Relaxed crystal structures

NiSc2O4 (P4122), relaxed in r2SCAN+U:
{"group": "P4_122", "cell": {"a": 6.13, "c": 8.705}, "sites": [["Ni", "4a", 0, 0.243, 0], ["Sc", "4b", 0.5, 0.2375, 0], ["Sc", "4c", 0.2494, 0.2494, 0.375], ["O", "8d", 0.9887, 0.7514, 0.2596], ["O", "8d", 0.5169, 0.2514, 0.2418]]}

NiAl2O4 (P1), relaxed in r2SCAN+U:
{"group": "P1", "cell": {"a": 5.683, "b": 5.731, "c": 8.028, "alpha": 89.53, "beta": 90.28, "gamma": 89.77}, "sites": [["Al", "1a", 0, 0.247, 0], ["Ni", "1a", 0.7547, -0.0014, 0.2526], ["Ni", "1a", 0.0018, 0.7459, 0.4966], ["Ni", "1a", 0.2509, -0.009, 0.7446], ["Al", "1a", 0.5067, 0.2459, 0.0002], ["Al", "1a", 0.7546, 0.4965, 0.2479], ["Al", "1a", 0.5007, 0.748, 0.4971], ["Al", "1a", 0.2498, 0.4956, 0.7424], ["Al", "1a", 0.2582, 0.2476, 0.3701], ["Al", "1a", 0.7461, 0.2509, 0.6281], ["Ni", "1a", 0.749, 0.749, 0.8737], ["Al", "1a", 0.2508, 0.7422, 0.1211], ["O", "1a", 0.9888, 0.7285, 0.2402], ["O", "1a", 0.2666, 0.9839, 0.4862], ["O", "1a", 0.0082, 0.261, 0.7593], ["O", "1a", 0.7555, 0.0363, 0.0045], ["O", "1a", 0.9995, 0.2624, 0.2414], ["O", "1a", 0.255, 0.0183, 0.0073], ["O", "1a", 0.0281, 0.7267, 0.7425], ["O", "1a", 0.7348, 0.9883, 0.5074], ["O", "1a", 0.5097, 0.2632, 0.2374], ["O", "1a", 0.7379, 0.4988, 0.4843], ["O", "1a", 0.48, 0.7229, 0.7255], ["O", "1a", 0.2543, 0.4791, 0.989], ["O", "1a", 0.5089, 0.7305, 0.2557], ["O", "1a", 0.7511, 0.4672, 0.0156], ["O", "1a", 0.492, 0.2598, 0.7632], ["O", "1a", 0.2644, 0.4936, 0.5045]]}

NiAl2O4 (Pnma), relaxed in r2SCAN+U:
{"group": "Pbnm", "cell": {"a": 4.761, "b": 9.869, "c": 5.78}, "sites": [["Al", "4a", 0, 0, 0], ["Ni", "4c", 0.9914, 0.2722, 0.25], ["Al", "4c", 0.4315, 0.0955, 0.25], ["O", "4c", 0.7933, 0.0808, 0.25], ["O", "4c", 0.2618, 0.437, 0.25], ["O", "8d", 0.2427, 0.155, 0.009]]}
